Relaxed structures: Mg5P8

One point defect at a time was put into Mg5P8: Mg-on-P antisite (site 1 of 3); P vacancy (site 3 of 3). The perfect cell has 26 atoms. Its lattice was held, and the atoms relaxed.

A neutral Mg-on-P antisite (site 1 of 3) in Mg5P8 (C2/m), 26-atom cell, relaxed in r2SCAN:
26
Lattice="6.4201 0 0.0018 -1.0727 -5.5524 -6.6902 -1.0727 5.5524 -6.6902" pbc="T T T"
P 2.204 0 -11.655
P 0.111 0 -11.158
Mg 3.136 -2.107 -10.276
Mg 3.136 2.107 -10.276
P 0.026 0 -8.942
P 4.252 -3.644 -8.379
P 1.156 -1.752 -8.406
Mg 3.924 0 -8.37
P 1.156 1.752 -8.406
P 4.252 3.644 -8.379
Mg 2.165 -3.663 -6.725
Mg 2.165 3.663 -6.725
Mg -0.943 -2.012 -6.6
Mg -0.943 2.012 -6.6
Mg 1.821 0 -6.51
P 3.154 -1.736 -5.063
P 3.154 1.736 -5.063
P 0.114 -3.746 -4.967
P 0.114 3.746 -4.967
P -0.108 0 -4.904
P 4.239 0 -4.453
Mg 1.085 -1.859 -3.257
Mg 1.085 1.859 -3.257
P 4.298 0 -2.207
P 2.228 0 -1.663
Mg 0.031 0 -0.025

A neutral Mg-on-P antisite (site 1 of 3) in Mg5P8 (C2/m), 26-atom cell, relaxed in PBEsol:
26
Lattice="6.375 0 0.0046 -1.0681 -5.5137 -6.6727 -1.0681 5.5137 -6.6727" pbc="T T T"
P 2.225 0 -11.615
P 0.119 0 -11.139
Mg 3.154 -2.11 -10.297
Mg 3.154 2.11 -10.297
P -0.02 0 -8.918
P 1.208 -1.71 -8.398
Mg 3.754 0 -8.359
P 1.208 1.71 -8.398
P 4.22 -3.579 -8.347
P 4.22 3.579 -8.347
Mg 2.143 -3.646 -6.711
Mg 2.143 3.646 -6.711
Mg -0.946 -1.95 -6.589
Mg -0.946 1.95 -6.589
Mg 1.74 0 -6.455
P 3.087 -1.729 -5.059
P 3.087 1.729 -5.059
P 0.135 -3.686 -4.963
P 0.135 3.686 -4.963
P -0.102 0 -4.819
P 4.182 0 -4.44
Mg 1.096 -1.861 -3.215
Mg 1.096 1.861 -3.215
P 4.279 0 -2.195
P 2.199 0 -1.644
Mg 0.041 0 -0.019

A neutral P vacancy (site 3 of 3) in Mg5P8 (C2/m), 26-atom cell, relaxed in r2SCAN:
25
Lattice="6.4201 0 0.0018 -1.0727 -5.5524 -6.6902 -1.0727 5.5524 -6.6902" pbc="T T T"
Mg -2.109 -0.006 -13.368
P 2.09 -0.038 -11.621
P 0.028 -0.038 -11.015
Mg 3.416 -1.818 -10.115
Mg 3.192 1.866 -10.078
P 0.06 -0.193 -8.763
P 4.275 -3.698 -8.364
P 4.315 0.029 -8.408
P 1.026 1.754 -8.397
P 4.202 3.765 -8.401
Mg 5.13 -1.856 -6.662
Mg 2.2 0.248 -6.659
Mg -1.069 1.882 -6.733
Mg 2.124 3.692 -6.739
Mg 2.202 -3.791 -6.619
P -0.104 -0.119 -5.066
P 0.093 -3.773 -5.009
P 3.069 -1.683 -5.043
P 0.11 3.719 -5.007
P 3.275 1.901 -4.915
P 4.259 0.036 -4.484
Mg 0.989 1.678 -3.497
Mg 1.03 -1.877 -3.305
P 4.271 0.03 -2.238
P 2.182 0.1 -1.714

A neutral P vacancy (site 3 of 3) in Mg5P8 (C2/m), 26-atom cell, relaxed in PBEsol:
25
Lattice="6.375 0 0.0046 -1.0681 -5.5137 -6.6727 -1.0681 5.5137 -6.6727" pbc="T T T"
Mg -2.12 -0.014 -13.324
P 2.08 -0.042 -11.607
P 0.016 -0.037 -10.994
Mg 3.355 -1.787 -10.056
Mg 3.164 1.864 -10.08
P 0.069 -0.221 -8.744
P 4.281 0.044 -8.382
P 1.044 1.729 -8.395
P 4.168 3.709 -8.383
P 4.243 -3.664 -8.349
Mg -1.044 1.867 -6.709
Mg 2.098 3.656 -6.72
Mg 2.172 -3.739 -6.62
Mg 5.111 -1.856 -6.635
Mg 2.183 0.236 -6.636
P 0.09 -3.721 -4.987
P 3.029 -1.682 -5.019
P -0.074 -0.133 -5.05
P 0.077 3.681 -4.989
P 3.25 1.918 -4.897
P 4.232 0.042 -4.479
Mg 0.988 1.687 -3.478
Mg 1.026 -1.86 -3.269
P 4.242 0.025 -2.232
P 2.147 0.096 -1.704
